Relaxed structures from a DFT study of Si on Al's site at the threading screw (c-type) dislocation in AlN (P63mc)

They can include metastable forms and reference structures, such as a clean host or a free molecule. Learned potentials proposed many of the starting structures, and made any amorphous part.

The defect in the dipole's cell (Al335N336Si, charge +1), relaxed in r2SCAN:
672
Lattice="17.0646 -18.8737 2.4891 20.2065 18.8737 -2.4891 0 0 9.9566" pbc="T T T"
N 26.645 11.678 -1.417
N 17.375 11.678 -1.327
N 15.839 14.339 -1.308
N 20.461 11.69 -1.203
N 23.555 11.689 -1.234
N 18.914 14.403 -1.094
Al 14.226 9.895 -1.025
N 22.011 14.4 -1.047
Al 26.671 9.877 -0.872
Al 15.799 7.226 -0.826
Al 17.352 9.883 -0.765
Al 15.797 12.542 -0.822
N 20.458 17.106 -0.791
Al 25.117 7.184 -0.744
Al 20.456 9.883 -0.653
Al 23.563 9.883 -0.689
Al 25.122 12.576 -0.674
Al 17.344 4.506 -0.558
Al 18.9 7.189 -0.648
Al 22.009 7.185 -0.621
Al 18.905 12.579 -0.62
Al 22.013 12.58 -0.572
Al 20.451 4.496 -0.466
Al 23.571 4.486 -0.519
Al 17.351 15.266 -0.504
Al 20.463 15.274 -0.385
Al 18.898 1.811 -0.232
Al 22.011 1.807 -0.221
N 4.915 4.51 -0.111
N 31.186 1.845 0.026
Al 1.807 0.886 0.091
Al 4.902 0.885 0.088
Al 35.965 0.883 0.144
N 7.981 4.621 0.092
Al 14.113 -0.921 0.197
Al 7.943 0.93 0.247
N 9.335 2.08 0.171
N 32.832 4.512 0.222
Al 26.56 -0.936 0.295
Al 32.773 0.927 0.284
N 9.598 7.217 0.397
Al 15.763 -3.578 0.492
Al 25.057 -3.597 0.518
Al 6.457 3.599 0.477
N 11.154 9.909 0.539
N 11.065 -4.503 0.599
N 11.159 4.513 0.584
N 29.765 -4.473 0.684
Al 29.642 -1.533 0.711
Al 11.064 1.502 0.67
N 29.709 4.492 0.691
Al 12.663 -3.528 0.823
Al 7.98 6.354 0.803
N 12.708 7.216 0.756
Al 26.591 -6.346 0.882
Al 28.04 -3.758 0.909
Al 31.314 3.532 0.914
Al 9.449 3.777 0.878
N 28.187 7.184 0.884
N 14.253 9.916 0.878
N 12.873 1.967 1.034
N 26.633 9.872 1.027
N 7.979 -4.487 1.055
N 26.622 4.472 1.129
N 14.28 4.56 1.094
N 15.814 7.219 1.075
N 17.361 9.902 1.134
N 15.806 12.605 1.074
Al 11.13 -6.286 1.178
N 31.462 -1.918 1.153
N 9.563 -1.734 1.222
Al 11.117 6.31 1.163
N 25.084 7.179 1.152
N 20.452 9.891 1.248
N 23.544 9.89 1.211
N 25.093 12.593 1.228
Al 9.572 -8.992 1.321
Al 29.732 -6.286 1.265
N 4.904 -4.478 1.347
N 28.19 1.719 1.286
N 17.344 4.477 1.342
Al 29.78 6.279 1.286
N 18.901 7.183 1.253
N 21.997 7.177 1.281
Al 12.669 9.005 1.315
N 18.908 12.604 1.279
N 22.001 12.599 1.328
N 20.443 4.471 1.435
N 23.548 4.461 1.384
N 17.36 15.309 1.389
Al 9.566 -3.617 1.51
N 6.432 -1.775 1.527
Al 28.222 8.977 1.468
Al 14.216 11.699 1.475
N 20.456 15.302 1.513
Al 8.017 -6.301 1.551
Al 31.335 -3.657 1.644
N 34.411 -1.751 1.645
N 25.082 1.739 1.572
N 15.766 1.751 1.577
Al 28.208 3.611 1.586
Al 12.702 3.686 1.555
Al 14.234 6.349 1.573
Al 26.662 6.29 1.641
Al 15.784 9.012 1.62
N 3.355 -1.771 1.67
N 18.877 1.77 1.669
N 21.986 1.766 1.681
Al 25.107 8.977 1.719
Al 26.654 11.648 1.666
Al 17.332 6.299 1.812
Al 18.894 8.987 1.8
Al 22.003 8.983 1.835
Al 17.344 11.685 1.75
Al 23.559 11.678 1.843
Al 15.786 14.375 1.752
Al 6.472 -3.61 1.916
Al 15.769 3.609 1.912
Al 20.444 6.29 1.912
Al 23.555 6.285 1.862
Al 20.452 11.681 1.873
N 17.298 -0.928 1.989
N 20.421 -0.922 1.982
N 23.532 -0.934 2.02
N 1.798 0.925 1.992
N 4.903 0.932 1.994
N 35.947 0.931 2.039
Al 25.11 3.592 1.964
Al 18.899 14.376 1.982
Al 22.01 14.374 2.03
Al 3.365 -3.602 2.077
N 14.09 -0.974 2.116
N 7.948 0.943 2.112
Al 18.88 3.602 2.074
Al 21.992 3.598 2.091
N 26.617 -1.023 2.221
Al 7.886 -0.884 2.221
Al 10.671 -0.712 2.202
Al 29.34 0.72 2.235
Al 14.132 0.949 2.185
N 32.744 0.969 2.202
N 18.868 -14.375 2.331
N 18.866 -3.609 2.258
N 21.978 -3.611 2.277
Al 4.899 -0.91 2.336
Al 32.798 -0.94 2.262
Al 17.31 0.912 2.334
Al 26.538 0.863 2.279
Al 20.457 17.067 2.28
N 15.744 -14.375 2.428
N 20.426 -6.294 2.437
N 15.748 -3.617 2.387
N 25.08 -3.629 2.425
N 29.411 -1.036 2.446
Al 1.809 -0.908 2.378
Al 35.971 -0.907 2.382
Al 20.423 0.911 2.37
Al 23.519 0.907 2.365
N 10.977 1.005 2.434
N 6.474 3.625 2.383
N 17.314 -11.688 2.514
N 20.425 -11.678 2.482
N 18.872 -8.989 2.517
N 21.979 -8.977 2.549
N 17.315 -6.298 2.49
N 23.539 -6.303 2.532
N 23.523 -11.641 2.601
N 15.765 -9.001 2.631
N 14.2 -11.676 2.695
N 25.101 -8.985 2.73
N 14.205 -6.339 2.689
N 12.634 -3.681 2.728
Al 15.735 -1.766 2.726
Al 18.86 -1.78 2.664
Al 21.964 -1.782 2.684
Al 3.356 1.784 2.674
N 9.554 3.704 2.737
N 8.025 6.334 2.703
N 26.65 -6.3 2.782
N 28.141 -3.595 2.78
Al 25.024 -1.811 2.827
Al 6.437 1.789 2.772
Al 34.397 1.771 2.796
N 31.285 3.673 2.818
Al 17.32 -15.293 2.878
Al 20.424 -15.293 2.854
N 12.64 -8.994 2.886
Al 20.417 -4.478 2.912
Al 18.876 -12.596 3.032
N 11.074 -11.682 2.999
Al 17.321 -4.478 2.965
Al 23.508 -4.491 3
Al 9.493 1.857 3.041
Al 4.909 4.488 2.964
Al 14.214 -15.291 3.051
Al 15.774 -12.594 3.136
Al 21.971 -12.584 3.077
Al 17.331 -9.898 3.143
Al 20.424 -9.887 3.105
Al 18.875 -7.184 3.069
Al 21.967 -7.179 3.096
N 11.082 -6.304 3.079
Si 28.079 -1.86 3.092
N 11.159 6.288 3.063
Al 23.513 -9.866 3.219
N 9.532 -8.994 3.219
Al 15.787 -7.204 3.192
N 29.767 -6.241 3.167
Al 14.238 -4.538 3.174
Al 7.977 4.529 3.223
N 29.735 6.294 3.188
N 12.708 8.986 3.215
Al 14.229 -9.889 3.326
Al 25.066 -7.191 3.273
Al 26.57 -4.506 3.282
Al 12.722 -1.959 3.315
Al 32.893 4.535 3.26
Al 12.672 -12.581 3.384
N 9.423 -3.724 3.379
Al 31.379 1.953 3.399
N 28.191 8.983 3.369
N 14.255 11.696 3.372
Al 26.632 -9.869 3.47
Al 12.677 -7.202 3.477
N 7.956 -6.332 3.452
N 31.317 -3.515 3.547
N 12.669 3.53 3.452
N 28.08 3.7 3.457
N 14.248 6.281 3.467
N 26.611 6.317 3.542
Al 9.565 7.2 3.468
N 15.804 8.989 3.518
Al 11.121 -9.897 3.625
Al 28.18 -7.175 3.581
N 25.083 8.987 3.62
Al 11.121 9.898 3.619
N 17.366 11.686 3.646
N 26.636 11.666 3.567
N 15.827 14.393 3.634
Al 11.099 -4.515 3.665
Al 11.074 4.504 3.681
N 17.346 6.274 3.71
N 18.905 8.978 3.699
N 21.999 8.98 3.736
N 23.551 11.694 3.744
Al 9.566 -7.211 3.837
Al 29.714 -4.472 3.774
N 6.429 -3.576 3.825
N 10.962 -1.369 3.798
N 15.784 3.567 3.803
Al 29.748 4.509 3.757
N 20.444 6.273 3.812
N 23.536 6.271 3.764
Al 12.661 7.198 3.846
N 20.459 11.689 3.774
N 29.622 1.314 3.861
N 25.073 3.566 3.872
N 18.915 14.395 3.884
N 22.014 14.401 3.931
N 3.342 -3.573 3.977
N 18.883 3.575 3.972
N 21.981 3.571 3.99
Al 28.216 7.199 3.954
Al 14.222 9.894 3.956
N 7.905 -0.865 4.068
N 14.122 0.869 4.099
N 26.532 0.859 4.119
Al 14.196 4.492 4.147
Al 26.663 9.873 4.11
Al 15.791 12.572 4.138
Al 7.969 -4.596 4.171
Al 9.287 -2.055 4.202
N 4.884 -0.875 4.235
N 32.813 -0.863 4.184
N 17.305 0.879 4.227
Al 26.613 4.579 4.241
Al 15.774 7.196 4.152
Al 25.093 7.211 4.236
Al 17.34 9.882 4.209
N 20.48 17.102 4.181
N 1.799 -0.878 4.277
N 35.965 -0.873 4.276
N 20.421 0.881 4.268
N 23.509 0.876 4.263
Al 12.453 1.767 4.253
Al 27.938 2.028 4.262
Al 18.885 7.188 4.328
Al 20.449 9.883 4.325
Al 23.555 9.892 4.29
Al 25.12 12.579 4.304
Al 4.905 -4.505 4.425
Al 31.267 -1.827 4.424
Al 17.311 4.496 4.417
Al 21.995 7.19 4.358
Al 18.903 12.575 4.358
Al 22.011 12.582 4.406
Al 20.43 4.497 4.512
Al 23.539 4.498 4.461
Al 17.358 15.258 4.473
N 15.802 -1.823 4.621
N 18.887 -1.809 4.563
N 21.992 -1.809 4.584
N 3.382 1.811 4.574
Al 15.703 1.806 4.597
Al 20.468 15.271 4.59
Al 6.436 -1.808 4.664
N 25.097 -1.813 4.715
Al 34.395 -1.807 4.669
N 6.52 1.812 4.673
Al 18.856 1.809 4.739
Al 25.055 1.811 4.704
N 34.452 1.826 4.692
N 17.312 -15.261 4.777
N 20.427 -15.261 4.754
N 20.436 -4.498 4.813
N 28.18 -1.87 4.81
Al 3.354 -1.809 4.754
Al 21.967 1.81 4.764
N 14.193 -15.259 4.946
N 18.877 -12.578 4.932
N 17.328 -4.506 4.864
N 23.555 -4.501 4.902
N 9.701 1.862 4.898
N 4.94 4.501 4.867
N 15.76 -12.576 5.036
N 21.987 -12.567 4.978
N 17.327 -9.897 5.043
N 20.434 -9.882 5.006
N 18.881 -7.194 4.969
N 21.992 -7.186 4.996
N 23.543 -9.869 5.118
N 15.786 -7.228 5.091
N 14.264 -4.615 5.07
N 12.91 -2.075 5.149
Al 17.341 -0.88 5.062
Al 20.431 -0.881 5.061
Al 23.527 -0.876 5.111
Al 1.828 0.886 5.069
Al 4.94 0.882 5.077
Al 36.006 0.887 5.112
N 8.059 4.52 5.113
Al 17.316 -17.089 5.183
N 14.209 -9.879 5.224
N 25.109 -7.195 5.17
N 26.671 -4.511 5.166
Al 14.302 -0.925 5.223
Al 26.677 -0.891 5.187
Al 8.132 0.925 5.176
N 31.553 2.064 5.234
N 32.91 4.611 5.157
N 12.651 -12.541 5.275
Al 18.882 -3.577 5.338
Al 32.965 0.938 5.314
Al 18.876 -14.393 5.409
N 26.67 -9.877 5.369
N 12.647 -7.208 5.379
Al 21.981 -3.578 5.356
N 9.611 7.203 5.366
Al 15.775 -14.393 5.506
N 11.09 -9.892 5.525
N 28.234 -7.185 5.478
Al 20.429 -6.277 5.516
Al 15.787 -3.594 5.453
Al 25.077 -3.578 5.521
Al 6.481 3.583 5.471
N 11.156 9.895 5.519
Al 17.333 -11.696 5.591
Al 20.426 -11.687 5.56
Al 18.881 -8.986 5.595
Al 21.974 -8.975 5.63
Al 17.337 -6.286 5.564
Al 23.529 -6.281 5.615
N 11.086 -4.505 5.564
Al 11.182 -1.497 5.649
N 11.179 4.508 5.575
Al 23.513 -11.667 5.688
Al 15.795 -9.002 5.711
N 9.537 -7.204 5.738
N 29.792 -4.469 5.656
Al 29.83 1.49 5.725
N 29.733 4.494 5.658
N 12.705 7.199 5.743
Al 14.236 -11.674 5.767
Al 25.078 -8.984 5.809
Al 14.265 -6.348 5.783
Al 28.164 -3.52 5.845
Al 9.581 3.532 5.8
Al 8.019 6.298 5.774
Al 26.631 -6.291 5.858
Al 12.796 -3.772 5.857
Al 31.447 3.769 5.947
N 28.187 7.2 5.855
N 14.258 9.893 5.855
Al 12.677 -8.996 5.964
N 9.374 -1.961 6.015
N 14.267 4.491 6.03
N 15.809 7.194 6.048
N 26.644 9.895 6.01
N 15.845 12.545 6.037
Al 11.124 -11.681 6.084
Al 11.128 -6.303 6.144
N 7.966 -4.553 6.076
N 28.022 1.945 6.073
N 26.612 4.541 6.146
N 25.081 7.203 6.136
N 17.369 9.877 6.108
N 12.682 1.74 6.195
Al 11.114 6.289 6.153
N 18.904 7.177 6.229
N 20.457 9.889 6.226
N 23.546 9.9 6.19
N 25.105 12.605 6.204
Al 9.573 -8.994 6.296
Al 29.727 -6.267 6.258
N 4.904 -4.472 6.325
N 31.319 -1.745 6.301
N 17.344 4.479 6.32
Al 29.778 6.3 6.254
N 21.998 7.179 6.26
Al 12.672 8.992 6.293
N 18.919 12.593 6.26
N 22.009 12.601 6.306
N 20.447 4.47 6.413
N 23.547 4.465 6.362
Al 28.228 8.993 6.447
Al 14.234 11.676 6.442
N 17.385 15.294 6.38
Al 9.544 -3.68 6.536
N 15.815 1.779 6.501
Al 12.68 3.62 6.484
Al 14.228 6.303 6.526
N 20.474 15.301 6.49
Al 8.011 -6.342 6.554
Al 31.306 -3.631 6.602
N 34.473 -1.78 6.571
N 6.482 -1.746 6.56
N 25.118 1.739 6.601
N 18.894 1.772 6.641
Al 28.188 3.67 6.607
Al 26.659 6.334 6.641
Al 15.786 8.991 6.593
Al 26.678 11.683 6.644
N 3.373 -1.767 6.655
N 22.001 1.766 6.665
Al 25.111 8.998 6.702
Al 17.365 11.652 6.728
Al 15.852 14.278 6.744
Al 17.334 6.297 6.789
Al 23.558 6.29 6.841
Al 18.902 8.977 6.778
Al 22.009 8.985 6.814
Al 23.57 11.687 6.821
Al 6.478 -3.604 6.895
Al 15.776 3.612 6.89
Al 25.116 3.6 6.946
Al 20.448 6.289 6.891
Al 20.464 11.677 6.852
N 17.343 -0.927 6.968
N 20.447 -0.923 6.961
N 23.568 -0.929 7.005
N 1.825 0.925 6.97
N 4.947 0.933 6.973
N 35.991 0.929 7.017
Al 18.886 3.603 7.049
Al 18.924 14.366 6.962
Al 22.027 14.376 7.008
N 17.334 -17.06 7.082
Al 3.37 -3.599 7.059
N 26.79 -0.984 7.109
N 14.298 -0.938 7.088
N 8.155 0.98 7.097
Al 21.999 3.598 7.072
N 18.882 -3.609 7.238
Al 8.115 -0.944 7.167
Al 11.574 0.72 7.178
Al 14.36 0.889 7.196
Al 26.748 0.938 7.21
N 32.942 0.932 7.178
N 18.884 -14.375 7.31
N 21.994 -3.611 7.255
Al 4.938 -0.907 7.318
Al 33.053 -0.886 7.301
Al 30.308 -0.666 7.324
Al 17.349 0.913 7.309
Al 20.442 0.911 7.348
Al 23.557 0.911 7.347
Al 20.489 17.065 7.265
N 15.772 -14.364 7.406
N 20.434 -6.296 7.416
N 15.771 -3.619 7.359
N 25.112 -3.613 7.414
N 11.27 -0.996 7.411
Al 1.83 -0.908 7.357
Al 36.018 -0.91 7.359
N 6.496 3.621 7.367
N 17.326 -11.683 7.492
N 20.438 -11.682 7.461
N 18.879 -8.99 7.495
N 21.989 -8.985 7.529
N 17.325 -6.3 7.465
N 23.549 -6.298 7.514
N 29.91 1.027 7.508
N 23.547 -11.673 7.584
N 15.775 -8.991 7.611
Al 18.888 -1.78 7.646
Al 3.383 1.784 7.649
N 14.224 -11.644 7.667
N 25.104 -8.996 7.705
N 14.222 -6.325 7.683
N 26.657 -6.328 7.747
N 12.692 -3.696 7.716
N 28.226 -3.664 7.748
Al 15.808 -1.784 7.747
Al 21.993 -1.782 7.662
Al 25.126 -1.765 7.746
Al 6.509 1.771 7.707
N 9.611 3.686 7.705
N 8.038 6.342 7.666
Al 20.44 -15.294 7.831
Al 34.467 1.791 7.816
N 31.345 3.699 7.809
Al 17.338 -15.291 7.856
N 12.645 -8.983 7.865
Al 17.335 -4.483 7.94
Al 20.43 -4.479 7.89
Al 4.921 4.48 7.946
Al 14.241 -15.27 8.012
Al 18.885 -12.595 8.01
N 11.088 -11.668 7.987
Al 18.883 -7.185 8.047
N 11.087 -6.279 8.045
Al 23.529 -4.48 7.98
Al 12.752 -1.85 8.019
Al 15.787 -12.583 8.111
Al 21.983 -12.594 8.058
Al 17.338 -9.894 8.123
Al 20.43 -9.89 8.084
Al 21.976 -7.182 8.073
Al 31.401 1.87 8.123
N 11.163 6.308 8.054
Al 23.524 -9.886 8.195
N 9.537 -8.974 8.197
Al 15.798 -7.198 8.179
Al 25.072 -7.2 8.244
N 29.779 -6.282 8.161
Al 14.267 -4.522 8.202
Al 26.618 -4.528 8.21
Al 8.005 4.541 8.152
N 29.739 6.275 8.154
N 12.711 8.995 8.193
Al 14.24 -9.869 8.306
Al 28.145 -1.935 8.311
Al 9.522 1.963 8.293
Al 32.924 4.528 8.288
N 28.195 8.974 8.347
N 14.261 11.69 8.345
Al 12.712 -12.526 8.369
Al 26.633 -9.885 8.445
N 7.997 -6.273 8.449
N 9.576 -3.522 8.434
N 12.823 3.729 8.354
N 14.289 6.336 8.427
Al 12.681 -7.19 8.45
N 31.448 -3.72 8.465
N 28.221 3.514 8.507
N 26.649 6.266 8.537
Al 9.566 7.202 8.451
N 15.817 9.004 8.495
Al 11.125 -9.88 8.606
Al 28.183 -7.189 8.562
Al 11.146 4.517 8.64
N 25.096 8.975 8.6
Al 11.12 9.891 8.596
Al 11.171 -4.497 8.662
Al 29.762 -4.499 8.733
N 17.36 6.283 8.692
N 23.551 6.262 8.74
N 18.914 8.977 8.679
N 22.005 8.977 8.714
Al 9.584 -7.19 8.828
N 6.461 -3.561 8.786
N 11.284 1.377 8.775
N 15.818 3.58 8.8
N 25.107 3.551 8.838
Al 29.814 4.496 8.753
N 20.456 6.271 8.791
Al 12.678 7.212 8.812
N 29.922 -1.384 8.854
N 18.907 3.575 8.949
Al 28.231 7.186 8.943
N 3.363 -3.572 8.957
N 14.342 0.871 9.044
N 22.004 3.57 8.97
Al 8.05 -4.487 9.129
N 8.123 -0.862 9.081
N 32.984 -0.88 9.141
N 26.757 0.842 9.131
Al 14.278 4.598 9.146
Al 9.791 -1.763 9.238
N 4.941 -0.874 9.211
N 17.365 0.88 9.208
N 20.455 0.881 9.247
N 23.571 0.876 9.239
Al 12.959 2.06 9.178
Al 26.689 4.482 9.202
Al 31.603 -2.054 9.295
N 1.826 -0.879 9.256
N 36.009 -0.878 9.257
Al 28.412 1.762 9.296
Al 4.937 -4.493 9.401
N 18.862 -1.807 9.547
N 3.353 1.813 9.548
Al 6.543 -1.801 9.58
N 15.725 -1.807 9.649
N 21.975 -1.81 9.56
N 6.442 1.828 9.603
Al 15.812 1.812 9.638
Al 25.17 1.791 9.621
N 20.44 -15.261 9.731
Al 3.392 -1.806 9.725
N 25.063 -1.818 9.65
Al 34.475 -1.817 9.708
N 34.371 1.808 9.716
N 17.326 -15.26 9.757
N 17.303 -4.498 9.843
N 20.422 -4.497 9.791
N 14.215 -15.254 9.917
N 18.878 -12.575 9.91
N 18.87 -7.19 9.948
N 23.531 -4.507 9.878
N 12.542 -1.856 9.877
N 15.765 -12.57 10.012
N 21.99 -12.574 9.958
N 17.32 -9.886 10.023
N 20.43 -9.883 9.984
N 21.98 -7.189 9.973
Al 20.418 -0.881 10.038
N 23.535 -9.878 10.093
N 15.761 -7.197 10.076
N 25.082 -7.226 10.144
N 26.591 -4.616 10.107
N 14.185 -4.516 10.092
N 27.93 -2.082 10.129
Al 17.306 -0.878 10.051
Al 23.511 -0.879 10.069
Al 17.342 -17.088 10.164
N 14.206 -9.873 10.205
N 12.665 -12.548 10.269
N 26.665 -9.88 10.348
N 12.633 -7.198 10.348
Al 18.866 -3.576 10.315
Al 21.966 -3.579 10.333
Al 18.886 -14.392 10.387
Al 15.786 -14.385 10.481
Al 20.428 -11.688 10.538
N 11.089 -9.89 10.504
N 28.22 -7.194 10.465
Al 17.325 -6.277 10.547
Al 20.421 -6.276 10.493
Al 17.334 -11.689 10.57
Al 18.877 -8.982 10.574
Al 21.97 -8.978 10.606
Al 23.517 -6.288 10.587
Al 23.517 -11.672 10.658
Al 15.785 -8.984 10.691
N 9.54 -7.197 10.725
Al 14.243 -11.669 10.754
Al 25.066 -9 10.786
Al 14.224 -6.294 10.755
Al 12.675 -8.986 10.943
Al 11.126 -11.683 11.058
N 17.303 -17.064 12.065
